Relaxed surfaces of NbAlNi6 (Pm-3m)

Miller indices refer to the conventional cell with roughly a = 7.2 Å. A slab's termination, or an adsorbate's site, needn't be the most stable one. Unless it was free, the lattice is the bulk crystal's, which may come from another functional.

A (111) slab with Al6Ni18 beyond the crystal's formula (Al13Nb7Ni60), relaxed in r2SCAN:
80
Lattice="10.1299 0 0 5.065 8.7728 0 0 0 23.082" pbc="T T F"
Ni 1.25 0.722 7.436
Ni 8.88 0.722 7.436
Al 10.13 2.936 7.427
Ni 5.065 7.329 7.436
Al 7.608 7.305 7.427
Al 12.652 7.305 7.427
Ni 3.82 0.703 7.451
Ni 6.31 0.703 7.451
Al 5.065 2.924 7.492
Ni 2.519 2.956 7.451
Ni 7.611 2.956 7.451
Ni 3.764 5.113 7.451
Ni 6.366 5.113 7.451
Ni 8.887 5.131 7.534
Ni 11.373 5.131 7.534
Ni 10.13 7.283 7.534
Nb 2.542 1.468 9.391
Nb 7.588 1.468 9.391
Nb 5.065 5.837 9.391
Ni 5.065 1.455 9.524
Ni 10.13 1.478 9.473
Ni 3.793 3.659 9.524
Ni 6.337 3.659 9.524
Ni 8.874 3.676 9.498
Ni 11.385 3.676 9.498
Ni 7.621 5.847 9.498
Al 10.13 5.849 9.507
Ni 12.639 5.847 9.498
Ni 6.345 8.034 9.473
Ni 8.876 8.022 9.498
Ni 11.384 8.022 9.498
Ni 13.915 8.034 9.473
Nb 0 0 11.541
Ni 2.555 0 11.541
Al 5.065 0 11.541
Ni 7.575 0 11.541
Ni 1.277 2.212 11.541
Ni 8.853 2.212 11.541
Al 2.532 4.386 11.541
Al 7.597 4.386 11.541
Ni 10.13 4.394 11.529
Ni 3.788 6.56 11.541
Ni 6.342 6.56 11.541
Ni 8.87 6.576 11.529
Ni 11.39 6.576 11.529
Ni 3.805 2.197 11.553
Ni 6.325 2.197 11.553
Ni 5.065 4.379 11.553
Ni 1.28 0.739 13.609
Ni 8.85 0.739 13.609
Ni 3.811 0.751 13.584
Ni 6.319 0.751 13.584
Ni 2.556 2.925 13.584
Al 5.065 2.924 13.575
Ni 7.574 2.925 13.584
Ni 3.809 5.097 13.584
Ni 6.321 5.097 13.584
Ni 8.857 5.114 13.558
Ni 11.402 5.114 13.558
Ni 5.065 7.294 13.609
Ni 10.13 7.318 13.558
Nb 10.13 2.936 13.691
Nb 7.607 7.305 13.691
Nb 12.653 7.305 13.691
Ni 5.065 1.489 15.548
Ni 3.822 3.642 15.548
Ni 6.308 3.642 15.548
Ni 10.13 1.443 15.646
Ni 8.829 3.659 15.631
Ni 11.431 3.659 15.631
Ni 7.583 5.816 15.631
Al 10.13 5.849 15.59
Ni 12.676 5.816 15.631
Ni 6.315 8.051 15.646
Ni 8.885 8.07 15.631
Ni 11.375 8.07 15.631
Ni 13.945 8.051 15.646
Al 2.543 1.468 15.655
Al 7.587 1.468 15.655
Al 5.065 5.837 15.655

A (111) slab with Al8Ni24 beyond the crystal's formula (Al24Nb16Ni120), relaxed in r2SCAN:
160
Lattice="10.1299 0 0 0 17.5455 0 0 0 23.082" pbc="T T F"
Ni 0 1.447 7.415
Al 2.551 1.448 7.422
Al 7.579 1.448 7.422
Ni 1.304 3.632 7.419
Ni 8.826 3.632 7.419
Ni 2.564 5.825 7.42
Al 5.065 5.845 7.416
Ni 7.566 5.825 7.42
Ni 1.266 8.086 7.421
Ni 3.806 8.052 7.417
Ni 6.324 8.052 7.417
Ni 8.864 8.086 7.421
Ni 5.065 10.218 7.434
Al 2.534 10.259 7.421
Al 7.596 10.259 7.421
Al 0 14.604 7.427
Ni 2.516 14.589 7.45
Ni 7.614 14.589 7.45
Ni 1.247 16.818 7.434
Ni 3.821 16.837 7.449
Ni 6.309 16.837 7.449
Ni 8.883 16.818 7.434
Ni 5.065 1.49 7.538
Ni 3.821 3.645 7.538
Ni 6.308 3.645 7.538
Nb 0 5.849 7.472
Ni 0 10.26 7.542
Ni 1.242 12.412 7.541
Ni 3.764 12.437 7.45
Ni 6.366 12.437 7.45
Ni 8.888 12.412 7.541
Al 5.065 14.619 7.489
Nb 0 2.929 9.373
Nb 2.529 7.307 9.376
Nb 7.601 7.307 9.376
Nb 5.065 11.706 9.39
Nb 2.54 16.079 9.391
Nb 7.589 16.079 9.391
Ni 1.279 0.74 9.47
Ni 8.851 0.74 9.47
Ni 3.811 0.751 9.5
Ni 6.318 0.751 9.5
Ni 2.559 2.92 9.505
Al 5.065 2.925 9.515
Ni 7.571 2.92 9.505
Ni 1.276 5.109 9.494
Ni 3.815 5.096 9.506
Ni 6.315 5.096 9.506
Ni 8.853 5.109 9.494
Ni 0 7.319 9.495
Ni 5.065 7.294 9.469
Ni 1.257 9.528 9.508
Ni 3.783 9.511 9.473
Ni 6.347 9.511 9.473
Ni 8.873 9.528 9.508
Al 0 11.696 9.521
Ni 2.51 11.698 9.503
Ni 7.62 11.698 9.503
Ni 1.254 13.87 9.502
Ni 3.792 13.889 9.517
Ni 6.338 13.889 9.517
Ni 8.876 13.87 9.502
Ni 0 16.066 9.475
Ni 5.065 16.092 9.517
Nb 0 0 11.541
Ni 2.554 0 11.541
Al 5.065 0 11.541
Ni 7.576 0 11.541
Ni 1.278 2.214 11.537
Ni 3.807 2.192 11.536
Ni 6.323 2.192 11.536
Ni 8.852 2.214 11.537
Ni 0 4.388 11.542
Al 2.54 4.381 11.549
Ni 5.065 4.375 11.539
Al 7.59 4.381 11.549
Ni 1.263 6.572 11.54
Ni 3.786 6.558 11.538
Ni 6.343 6.558 11.538
Ni 8.866 6.572 11.54
Al 0 8.773 11.541
Ni 2.506 8.773 11.541
Nb 5.065 8.773 11.541
Ni 7.623 8.773 11.541
Ni 1.263 10.973 11.542
Ni 3.786 10.987 11.544
Ni 6.343 10.987 11.544
Ni 8.866 10.973 11.542
Ni 0 13.157 11.54
Al 2.54 13.164 11.533
Ni 5.065 13.17 11.543
Al 7.59 13.164 11.533
Ni 1.278 15.331 11.545
Ni 8.852 15.331 11.545
Ni 3.807 15.353 11.546
Ni 6.323 15.353 11.546
Ni 0 1.479 13.607
Ni 5.065 1.453 13.565
Ni 1.254 3.675 13.58
Ni 3.792 3.656 13.565
Ni 6.338 3.656 13.565
Ni 8.876 3.675 13.58
Al 0 5.849 13.561
Ni 2.51 5.848 13.579
Ni 7.62 5.848 13.579
Ni 1.257 8.017 13.574
Ni 3.783 8.034 13.609
Ni 6.347 8.034 13.609
Ni 8.873 8.017 13.574
Ni 0 10.226 13.587
Ni 5.065 10.252 13.613
Ni 1.276 12.436 13.588
Ni 3.815 12.449 13.576
Ni 6.315 12.449 13.576
Ni 8.853 12.436 13.588
Ni 2.559 14.626 13.577
Al 5.065 14.621 13.568
Ni 7.571 14.626 13.577
Ni 1.279 16.805 13.612
Ni 3.811 16.795 13.582
Ni 6.318 16.795 13.582
Ni 8.851 16.805 13.612
Nb 2.54 1.466 13.691
Nb 7.589 1.466 13.691
Nb 5.065 5.839 13.692
Nb 2.529 10.238 13.706
Nb 7.601 10.238 13.706
Nb 0 14.616 13.709
Ni 1.242 5.134 15.541
Ni 8.888 5.134 15.541
Ni 0 7.285 15.541
Ni 3.821 13.901 15.544
Ni 6.308 13.901 15.544
Ni 5.065 16.055 15.544
Ni 1.247 0.727 15.648
Ni 3.821 0.709 15.633
Ni 6.309 0.709 15.633
Ni 8.883 0.727 15.648
Al 5.065 2.927 15.593
Ni 2.516 2.956 15.632
Ni 7.614 2.956 15.632
Ni 3.764 5.109 15.632
Ni 6.366 5.109 15.632
Ni 5.065 7.327 15.648
Nb 0 11.696 15.61
Al 0 2.941 15.655
Al 2.534 7.286 15.661
Al 7.596 7.286 15.661
Ni 1.266 9.459 15.661
Ni 3.806 9.493 15.665
Ni 6.324 9.493 15.665
Ni 8.864 9.459 15.661
Ni 2.564 11.72 15.662
Al 5.065 11.7 15.666
Ni 7.566 11.72 15.662
Ni 1.304 13.914 15.663
Ni 8.826 13.914 15.663
Ni 0 16.098 15.667
Al 2.551 16.098 15.66
Al 7.579 16.098 15.66

A (111) slab with Al10Ni30 beyond the crystal's formula (Al15Nb5Ni60), relaxed in r2SCAN:
80
Lattice="10.1299 0 0 5.065 8.7728 0 0 0 23.0888" pbc="T T F"
Al 0 0 7.388
Ni 3.765 2.174 7.442
Ni 6.364 2.174 7.442
Ni 5.065 4.425 7.442
Al 7.61 4.393 7.425
Al 12.65 4.393 7.425
Al 10.13 8.759 7.425
Ni 8.883 2.184 7.525
Ni 11.377 2.184 7.525
Ni 6.333 6.601 7.525
Ni 13.927 6.601 7.525
Ni 7.58 8.761 7.525
Ni 12.68 8.761 7.525
Ni 10.13 4.385 7.556
Ni 8.862 6.58 7.556
Ni 11.398 6.58 7.556
Nb 5.065 2.924 9.408
Ni 1.249 0.721 9.482
Ni 3.794 0.7 9.478
Ni 6.336 0.7 9.478
Ni 8.881 0.721 9.482
Ni 2.503 2.936 9.478
Ni 7.626 2.936 9.478
Al 10.13 2.924 9.523
Ni 3.774 5.137 9.478
Ni 6.356 5.137 9.478
Ni 8.866 5.119 9.52
Ni 11.394 5.119 9.52
Ni 5.065 7.331 9.482
Al 7.598 7.311 9.523
Ni 10.13 7.308 9.52
Al 12.662 7.311 9.523
Nb 2.532 1.462 11.544
Ni 5.065 1.455 11.547
Nb 7.597 1.462 11.544
Ni 10.13 1.469 11.542
Ni 3.793 3.659 11.547
Ni 6.337 3.659 11.547
Ni 8.873 3.672 11.544
Ni 11.386 3.672 11.544
Nb 5.065 5.849 11.544
Ni 7.617 5.849 11.544
Al 10.13 5.849 11.544
Ni 12.643 5.849 11.544
Ni 6.337 8.038 11.542
Ni 8.873 8.025 11.544
Ni 11.386 8.025 11.544
Ni 13.923 8.038 11.542
Al 5.065 0 13.566
Ni 3.816 2.203 13.606
Ni 6.314 2.203 13.606
Ni 8.859 2.224 13.611
Ni 11.401 2.224 13.611
Al 2.532 4.386 13.566
Ni 5.065 4.366 13.606
Al 7.598 4.386 13.566
Ni 10.13 4.389 13.568
Ni 6.356 6.56 13.611
Ni 8.866 6.578 13.568
Ni 11.394 6.578 13.568
Ni 13.904 6.56 13.611
Ni 7.626 8.761 13.611
Ni 12.633 8.761 13.611
Nb 0 0 13.681
Ni 8.862 5.117 15.532
Ni 11.398 5.117 15.532
Ni 10.13 7.312 15.532
Ni 3.818 0.74 15.563
Ni 6.312 0.74 15.563
Ni 1.3 0.75 15.647
Ni 8.83 0.75 15.647
Ni 2.55 2.936 15.563
Ni 7.58 2.936 15.563
Ni 3.797 5.096 15.563
Ni 6.333 5.096 15.563
Ni 5.065 7.272 15.647
Al 5.065 2.924 15.701
Al 10.13 2.938 15.664
Al 7.61 7.304 15.664
Al 12.65 7.304 15.664

A (111) slab with Al2Ni6 beyond the crystal's formula (Al11Nb9Ni60), relaxed in r2SCAN:
80
Lattice="10.1299 0 0 5.065 8.7728 0 0 0 23.082" pbc="T T F"
Ni 1.257 0.726 7.416
Ni 3.8 0.69 7.42
Ni 6.33 0.69 7.42
Ni 8.873 0.726 7.416
Ni 2.498 2.946 7.42
Ni 7.632 2.946 7.42
Al 10.13 2.932 7.415
Ni 3.763 5.136 7.42
Ni 6.367 5.136 7.42
Ni 5.065 7.322 7.416
Al 7.604 7.307 7.415
Al 12.656 7.307 7.415
Nb 5.065 2.924 7.463
Ni 8.885 5.13 7.545
Ni 11.375 5.13 7.545
Ni 10.13 7.286 7.545
Nb 2.535 1.464 9.377
Nb 7.595 1.464 9.377
Nb 5.065 5.845 9.377
Ni 5.065 1.452 9.489
Ni 10.13 1.48 9.469
Ni 3.79 3.66 9.489
Ni 6.34 3.66 9.489
Ni 8.881 3.676 9.509
Ni 11.379 3.676 9.509
Al 10.13 5.849 9.526
Ni 7.624 5.853 9.509
Ni 12.636 5.853 9.509
Ni 6.347 8.033 9.469
Ni 8.873 8.017 9.509
Ni 11.387 8.017 9.509
Ni 13.913 8.033 9.469
Nb 0 0 11.541
Ni 2.559 0 11.541
Al 5.065 0 11.541
Ni 7.571 0 11.541
Ni 1.279 2.216 11.541
Ni 3.804 2.196 11.535
Ni 6.326 2.196 11.535
Ni 8.851 2.216 11.541
Al 2.532 4.386 11.541
Ni 5.065 4.381 11.535
Al 7.597 4.386 11.541
Ni 10.13 4.392 11.547
Ni 3.786 6.557 11.541
Ni 6.344 6.557 11.541
Ni 8.869 6.577 11.547
Ni 11.391 6.577 11.547
Ni 1.282 0.74 13.613
Ni 8.848 0.74 13.613
Ni 3.808 0.756 13.573
Ni 6.322 0.756 13.573
Ni 2.559 2.919 13.573
Al 5.065 2.924 13.557
Ni 7.571 2.919 13.573
Ni 3.816 5.097 13.573
Ni 6.314 5.097 13.573
Ni 8.855 5.112 13.593
Ni 11.405 5.112 13.593
Ni 5.065 7.293 13.613
Ni 10.13 7.321 13.593
Nb 10.13 2.927 13.706
Nb 7.6 7.309 13.706
Nb 12.66 7.309 13.706
Ni 5.065 1.487 15.537
Ni 3.82 3.643 15.537
Ni 6.31 3.643 15.537
Nb 10.13 5.849 15.619
Al 2.539 1.466 15.667
Al 7.591 1.466 15.667
Ni 10.13 1.451 15.666
Ni 8.828 3.636 15.662
Ni 11.432 3.636 15.662
Al 5.065 5.841 15.667
Ni 7.563 5.827 15.662
Ni 12.697 5.827 15.662
Ni 6.322 8.047 15.666
Ni 13.938 8.047 15.666
Ni 8.865 8.082 15.662
Ni 11.395 8.082 15.662

A (111) slab with Al6Ni26 beyond the crystal's formula (Al22Nb16Ni122), relaxed in r2SCAN:
160
Lattice="10.1299 0 0 0 17.5455 0 0 0 23.082" pbc="T T F"
Ni 0 1.437 7.411
Al 2.557 1.436 7.424
Al 7.573 1.436 7.424
Ni 1.303 3.627 7.413
Ni 8.826 3.627 7.413
Ni 2.564 5.829 7.414
Al 5.065 5.847 7.416
Ni 7.566 5.829 7.414
Ni 1.265 8.094 7.42
Ni 3.808 8.062 7.415
Ni 6.322 8.062 7.415
Ni 8.865 8.094 7.42
Ni 5.065 10.23 7.442
Al 2.536 10.272 7.431
Al 7.594 10.272 7.431
Al 0 14.599 7.44
Ni 1.25 16.809 7.437
Ni 8.88 16.809 7.437
Ni 5.065 1.477 7.524
Ni 3.823 3.64 7.529
Ni 6.307 3.64 7.529
Nb 0 5.851 7.467
Ni 0 10.27 7.542
Ni 1.246 12.417 7.537
Ni 8.884 12.417 7.537
Ni 3.78 12.469 7.463
Ni 6.349 12.469 7.463
Ni 2.547 14.585 7.461
Ni 7.583 14.585 7.461
Ni 3.839 16.804 7.457
Ni 6.291 16.804 7.457
Ni 5.065 14.617 7.58
Nb 0 2.929 9.367
Nb 2.527 7.308 9.372
Nb 7.602 7.308 9.372
Nb 5.065 11.713 9.407
Nb 2.545 16.076 9.4
Nb 7.585 16.076 9.4
Ni 1.279 0.738 9.471
Ni 3.81 0.746 9.496
Ni 6.32 0.746 9.496
Ni 8.851 0.738 9.471
Ni 2.557 2.92 9.497
Al 5.065 2.918 9.499
Ni 7.573 2.92 9.497
Ni 1.276 5.11 9.488
Ni 3.813 5.096 9.497
Ni 6.317 5.096 9.497
Ni 8.854 5.11 9.488
Ni 0 7.32 9.493
Ni 5.065 7.294 9.468
Ni 1.257 9.529 9.509
Ni 3.785 9.513 9.475
Ni 6.345 9.513 9.475
Ni 8.873 9.529 9.509
Al 0 11.703 9.517
Ni 2.512 11.698 9.508
Ni 7.618 11.698 9.508
Ni 1.256 13.874 9.508
Ni 3.801 13.895 9.529
Ni 6.329 13.895 9.529
Ni 8.874 13.874 9.508
Ni 0 16.069 9.479
Ni 5.065 16.082 9.525
Nb 0 0 11.541
Ni 2.554 0 11.541
Al 5.065 0 11.541
Ni 7.576 0 11.541
Ni 1.276 2.216 11.531
Ni 3.805 2.191 11.522
Ni 6.325 2.191 11.522
Ni 8.854 2.216 11.531
Ni 0 4.389 11.538
Al 2.542 4.38 11.545
Ni 5.065 4.377 11.522
Al 7.588 4.38 11.545
Ni 1.263 6.571 11.538
Ni 3.784 6.559 11.531
Ni 6.346 6.559 11.531
Ni 8.867 6.571 11.538
Al 0 8.773 11.541
Ni 2.505 8.773 11.541
Nb 5.065 8.773 11.541
Ni 7.625 8.773 11.541
Ni 1.263 10.974 11.544
Ni 8.867 10.974 11.544
Ni 0 13.156 11.544
Al 2.542 13.165 11.537
Al 7.588 13.165 11.537
Ni 3.784 10.986 11.551
Ni 6.346 10.986 11.551
Ni 5.065 13.168 11.56
Ni 1.276 15.33 11.551
Ni 8.854 15.33 11.551
Ni 3.805 15.355 11.56
Ni 6.325 15.355 11.56
Ni 0 1.476 13.603
Ni 5.065 1.463 13.557
Ni 1.256 3.672 13.574
Ni 3.801 3.651 13.553
Ni 6.329 3.651 13.553
Ni 8.874 3.672 13.574
Al 0 5.842 13.565
Ni 2.512 5.847 13.574
Ni 7.618 5.847 13.574
Ni 1.257 8.016 13.573
Ni 3.785 8.033 13.607
Ni 6.345 8.033 13.607
Ni 8.873 8.016 13.573
Ni 0 10.225 13.59
Ni 5.065 10.252 13.614
Ni 1.276 12.436 13.594
Ni 3.813 12.45 13.585
Ni 6.317 12.45 13.585
Ni 8.854 12.436 13.594
Ni 2.557 14.625 13.585
Al 5.065 14.627 13.583
Ni 7.573 14.625 13.585
Ni 1.279 16.807 13.611
Ni 3.81 16.799 13.586
Ni 6.32 16.799 13.586
Ni 8.851 16.807 13.611
Nb 2.545 1.469 13.682
Nb 7.585 1.469 13.682
Nb 5.065 5.833 13.675
Nb 2.527 10.237 13.71
Nb 7.602 10.237 13.71
Nb 0 14.616 13.715
Ni 5.065 2.928 15.502
Ni 1.246 5.128 15.545
Ni 8.884 5.128 15.545
Ni 0 7.276 15.54
Ni 1.25 0.737 15.645
Ni 3.839 0.741 15.625
Ni 6.291 0.741 15.625
Ni 8.88 0.737 15.645
Al 0 2.946 15.642
Ni 2.547 2.961 15.621
Ni 7.583 2.961 15.621
Ni 3.78 5.076 15.619
Ni 6.349 5.076 15.619
Ni 5.065 7.316 15.641
Nb 0 11.694 15.615
Ni 3.823 13.905 15.553
Ni 6.307 13.905 15.553
Ni 5.065 16.068 15.558
Al 2.536 7.273 15.651
Al 7.594 7.273 15.651
Ni 1.265 9.452 15.663
Ni 3.808 9.483 15.667
Ni 6.322 9.483 15.667
Ni 8.865 9.452 15.663
Ni 2.564 11.717 15.668
Al 5.065 11.699 15.667
Ni 7.566 11.717 15.668
Ni 1.303 13.919 15.669
Ni 8.826 13.919 15.669
Ni 0 16.109 15.671
Al 2.557 16.109 15.658
Al 7.573 16.109 15.658

A (111) slab with Nb2Ni6 beyond the crystal's formula (Al9Nb11Ni60), relaxed in r2SCAN:
80
Lattice="10.1299 0 0 5.065 8.7728 0 0 0 23.082" pbc="T T F"
Ni 1.251 0.722 7.424
Ni 3.791 0.691 7.427
Ni 6.302 0.709 7.4
Ni 8.863 0.735 7.397
Ni 2.494 2.938 7.427
Ni 7.625 2.941 7.414
Al 10.124 2.93 7.399
Ni 3.764 5.103 7.4
Ni 6.359 5.133 7.414
Ni 5.068 7.308 7.397
Al 7.599 7.302 7.399
Nb 12.63 7.292 7.417
Nb 5.055 2.919 7.464
Ni 8.88 5.127 7.518
Ni 11.35 5.103 7.504
Ni 10.094 7.278 7.504
Nb 2.535 1.463 9.386
Nb 7.591 1.467 9.37
Nb 5.066 5.841 9.37
Ni 13.919 8.036 9.444
Ni 5.063 1.46 9.505
Ni 10.13 1.486 9.481
Ni 3.795 3.655 9.505
Ni 6.338 3.659 9.486
Ni 8.879 3.675 9.498
Ni 11.384 3.67 9.516
Al 10.131 5.849 9.494
Ni 12.643 5.848 9.474
Ni 7.622 5.851 9.498
Ni 6.351 8.03 9.481
Ni 8.87 8.024 9.516
Ni 11.386 8.025 9.474
Nb 0 0 11.541
Al 5.065 0 11.541
Ni 7.574 0 11.526
Ni 6.326 2.197 11.543
Ni 8.851 2.215 11.541
Al 2.532 4.386 11.541
Ni 5.065 4.38 11.543
Al 7.597 4.386 11.541
Ni 10.13 4.393 11.539
Ni 3.787 6.559 11.526
Ni 6.344 6.558 11.541
Ni 8.869 6.576 11.539
Ni 11.39 6.576 11.529
Ni 2.556 0 11.556
Ni 1.278 2.214 11.556
Ni 3.805 2.197 11.553
Ni 1.276 0.736 13.638
Ni 3.809 0.748 13.608
Ni 6.325 0.749 13.566
Ni 8.843 0.743 13.601
Ni 2.552 2.925 13.608
Al 5.063 2.923 13.588
Ni 7.573 2.921 13.584
Ni 3.811 5.103 13.566
Ni 6.316 5.097 13.584
Ni 8.857 5.114 13.596
Ni 11.399 5.118 13.577
Ni 5.065 7.287 13.601
Ni 10.132 7.313 13.577
Nb 10.129 2.932 13.712
Nb 7.604 7.306 13.712
Nb 12.66 7.309 13.696
Ni 5.101 1.495 15.578
Ni 6.315 3.646 15.564
Ni 3.845 3.67 15.578
Nb 10.14 5.854 15.618
Nb 2.565 1.481 15.665
Al 7.596 1.47 15.683
Ni 10.127 1.465 15.685
Ni 8.836 3.64 15.668
Ni 11.43 3.67 15.682
Al 5.071 5.843 15.683
Ni 7.57 5.832 15.668
Ni 12.701 5.835 15.655
Ni 6.332 8.038 15.685
Ni 8.893 8.064 15.682
Ni 11.404 8.082 15.655
Ni 13.944 8.051 15.658

A (111) slab with Al6Ni18 beyond the crystal's formula (Al13Nb7Ni60), relaxed in r2SCAN:
80
Lattice="10.1299 0 0 5.065 8.7728 0 0 0 23.0888" pbc="T T F"
Ni 3.766 2.188 7.416
Ni 6.364 2.188 7.416
Al 2.532 4.386 7.418
Ni 5.065 4.411 7.42
Al 7.598 4.386 7.418
Nb 10.13 8.73 7.403
Al 5.065 8.761 7.373
Ni 8.879 2.177 7.539
Ni 11.381 2.177 7.539
Ni 8.835 6.547 7.523
Ni 11.424 6.547 7.523
Ni 6.336 6.596 7.5
Ni 13.924 6.596 7.5
Ni 7.563 8.743 7.501
Ni 12.697 8.743 7.501
Ni 10.13 4.375 7.563
Ni 3.797 0.71 9.448
Ni 6.333 0.71 9.448
Nb 5.065 2.933 9.398
Ni 1.245 0.725 9.493
Ni 8.885 0.725 9.493
Ni 2.5 2.944 9.492
Ni 7.63 2.944 9.492
Al 10.13 2.922 9.545
Ni 3.774 5.138 9.474
Ni 6.356 5.138 9.474
Ni 8.872 5.111 9.526
Ni 11.388 5.111 9.526
Ni 5.065 7.329 9.47
Al 7.6 7.31 9.501
Ni 10.13 7.308 9.474
Al 12.66 7.31 9.501
Nb 2.532 1.462 11.544
Ni 5.065 1.454 11.52
Nb 7.597 1.462 11.544
Nb 5.065 5.849 11.544
Ni 7.62 5.849 11.544
Al 10.13 5.849 11.544
Ni 12.639 5.849 11.544
Ni 6.339 8.035 11.536
Ni 8.873 8.027 11.519
Ni 11.386 8.027 11.519
Ni 13.92 8.035 11.536
Ni 10.13 1.47 11.569
Ni 3.791 3.662 11.553
Ni 6.339 3.662 11.553
Ni 8.873 3.67 11.569
Ni 11.386 3.67 11.569
Al 5.065 0.002 13.544
Ni 3.82 2.199 13.596
Ni 6.31 2.199 13.596
Ni 8.862 2.214 13.641
Ni 11.398 2.214 13.641
Ni 5.065 4.368 13.618
Al 7.6 4.387 13.588
Ni 10.13 4.389 13.615
Al 12.66 4.387 13.588
Ni 6.356 6.559 13.615
Ni 8.872 6.586 13.563
Ni 11.388 6.586 13.563
Ni 13.904 6.559 13.615
Ni 7.63 8.753 13.597
Ni 12.63 8.753 13.597
Nb 5.065 8.764 13.691
Ni 10.13 7.322 15.525
Ni 3.814 0.747 15.55
Ni 6.316 0.747 15.55
Ni 2.567 2.954 15.588
Ni 7.563 2.954 15.588
Ni 3.794 5.101 15.589
Ni 6.336 5.101 15.589
Ni 8.835 5.15 15.566
Ni 11.424 5.15 15.566
Ni 1.299 0.737 15.673
Ni 8.831 0.737 15.673
Al 5.065 2.936 15.716
Nb 10.13 2.967 15.685
Ni 5.065 7.286 15.669
Al 7.598 7.311 15.671
Al 12.662 7.311 15.671

A (111) slab with Nb8Ni24 beyond the crystal's formula (Al16Nb24Ni120), relaxed in r2SCAN:
160
Lattice="10.1299 0 0 0 17.5455 0 0 0 23.082" pbc="T T F"
Ni 0.003 1.466 7.396
Al 2.545 1.49 7.392
Nb 7.558 1.504 7.421
Ni 1.296 3.64 7.422
Ni 8.834 3.671 7.404
Ni 2.561 5.828 7.422
Al 5.061 5.84 7.39
Ni 7.561 5.833 7.431
Ni 3.801 8.032 7.401
Ni 6.318 8.04 7.425
Ni 1.238 8.054 7.402
Ni 8.859 8.072 7.428
Nb 2.514 10.231 7.413
Ni 5.073 10.227 7.403
Al 7.592 10.216 7.389
Ni 3.767 12.434 7.398
Ni 6.356 12.405 7.414
Nb 0.005 14.591 7.419
Ni 2.523 14.591 7.398
Ni 7.595 14.599 7.387
Ni 1.265 16.831 7.401
Ni 6.308 16.835 7.39
Ni 8.862 16.817 7.375
Ni 3.79 16.855 7.42
Ni 5.033 1.502 7.502
Ni 3.818 3.647 7.522
Ni 6.287 3.667 7.505
Nb 10.122 5.852 7.47
Ni 10.098 10.259 7.484
Ni 1.239 12.414 7.455
Ni 8.873 12.385 7.48
Nb 5.051 14.615 7.463
Nb 0.003 2.933 9.372
Nb 2.524 7.305 9.376
Nb 7.602 7.309 9.388
Ni 3.79 9.507 9.45
Nb 5.065 11.702 9.372
Nb 2.537 16.082 9.37
Nb 7.591 16.08 9.354
Ni 1.288 0.745 9.492
Ni 3.804 0.745 9.514
Ni 6.32 0.744 9.472
Ni 8.851 0.739 9.453
Ni 2.556 2.921 9.505
Al 5.066 2.923 9.497
Ni 7.581 2.925 9.482
Ni 1.271 5.112 9.495
Ni 3.815 5.099 9.497
Ni 6.318 5.104 9.514
Ni 8.865 5.116 9.513
Ni 5.065 7.286 9.48
Ni 10.128 7.312 9.511
Ni 1.255 9.52 9.468
Ni 6.352 9.515 9.482
Ni 8.873 9.524 9.509
Al 0.005 11.7 9.461
Ni 2.516 11.696 9.477
Ni 7.618 11.695 9.499
Ni 1.26 13.877 9.487
Ni 3.798 13.893 9.513
Ni 6.335 13.889 9.492
Ni 8.868 13.872 9.467
Ni 5.064 16.087 9.494
Ni 10.128 16.072 9.459
Nb 0 0 11.541
Al 5.065 0 11.541
Ni 7.579 -0.001 11.525
Ni 3.803 2.194 11.546
Ni 6.328 2.194 11.534
Ni 8.851 2.214 11.54
Al 2.541 4.394 11.531
Ni 5.064 4.379 11.539
Al 7.588 4.396 11.53
Ni 3.787 6.562 11.541
Al 0 8.773 11.541
Ni 2.506 8.773 11.528
Nb 5.065 8.773 11.541
Ni 1.257 10.972 11.518
Ni 3.789 10.983 11.527
Ni 6.343 10.984 11.541
Ni 8.874 10.974 11.527
Ni 0 13.152 11.524
Ni 5.066 13.166 11.543
Ni 1.278 15.331 11.542
Ni 8.851 15.33 11.528
Ni 3.802 15.352 11.548
Ni 6.327 15.352 11.536
Ni 2.551 0.001 11.557
Ni 1.279 2.215 11.554
Ni 0 4.394 11.558
Ni 1.256 6.571 11.555
Ni 6.341 6.563 11.555
Ni 8.873 6.573 11.564
Ni 7.624 8.773 11.554
Al 2.542 13.149 11.552
Al 7.589 13.151 11.551
Ni 0.002 1.474 13.623
Ni 5.066 1.459 13.588
Ni 1.262 3.673 13.615
Ni 3.795 3.657 13.591
Ni 6.332 3.652 13.569
Ni 8.87 3.668 13.595
Ni 7.614 5.85 13.605
Al 10.125 5.846 13.621
Ni 2.512 5.851 13.583
Ni 1.257 8.021 13.573
Ni 3.778 8.031 13.6
Ni 6.34 8.039 13.632
Ni 8.875 8.025 13.614
Ni 0.002 10.234 13.571
Ni 5.065 10.26 13.602
Ni 1.265 12.429 13.569
Ni 3.812 12.442 13.568
Ni 6.315 12.447 13.585
Ni 8.859 12.434 13.587
Ni 2.549 14.62 13.6
Al 5.064 14.622 13.585
Ni 7.574 14.625 13.577
Ni 1.279 16.806 13.629
Ni 3.81 16.801 13.61
Ni 6.326 16.8 13.568
Ni 8.842 16.801 13.59
Nb 2.539 1.465 13.728
Nb 7.593 1.463 13.712
Nb 5.065 5.844 13.71
Nb 2.528 10.237 13.694
Nb 7.606 10.241 13.706
Nb 10.127 14.612 13.71
Nb 5.079 2.93 15.619
Ni 8.891 5.131 15.627
Ni 1.257 5.161 15.602
Ni 0.032 7.287 15.598
Nb 0.008 11.693 15.612
Ni 3.843 13.878 15.577
Ni 6.312 13.898 15.56
Ni 5.097 16.044 15.58
Ni 1.268 0.728 15.707
Ni 3.822 0.71 15.692
Ni 6.34 0.69 15.662
Ni 8.865 0.715 15.681
Ni 2.535 2.946 15.696
Ni 7.607 2.954 15.684
Nb 10.125 2.954 15.663
Ni 3.774 5.14 15.668
Ni 6.363 5.111 15.684
Al 2.538 7.329 15.693
Ni 5.057 7.319 15.679
Nb 7.616 7.314 15.669
Ni 1.271 9.474 15.654
Ni 3.812 9.505 15.657
Ni 6.329 9.514 15.682
Ni 8.892 9.491 15.68
Ni 2.569 11.712 15.651
Al 5.069 11.706 15.692
Ni 7.569 11.717 15.66
Ni 1.296 13.874 15.678
Ni 8.834 13.905 15.66
Nb 2.572 16.042 15.661
Al 7.585 16.056 15.69
Ni 10.127 16.079 15.686
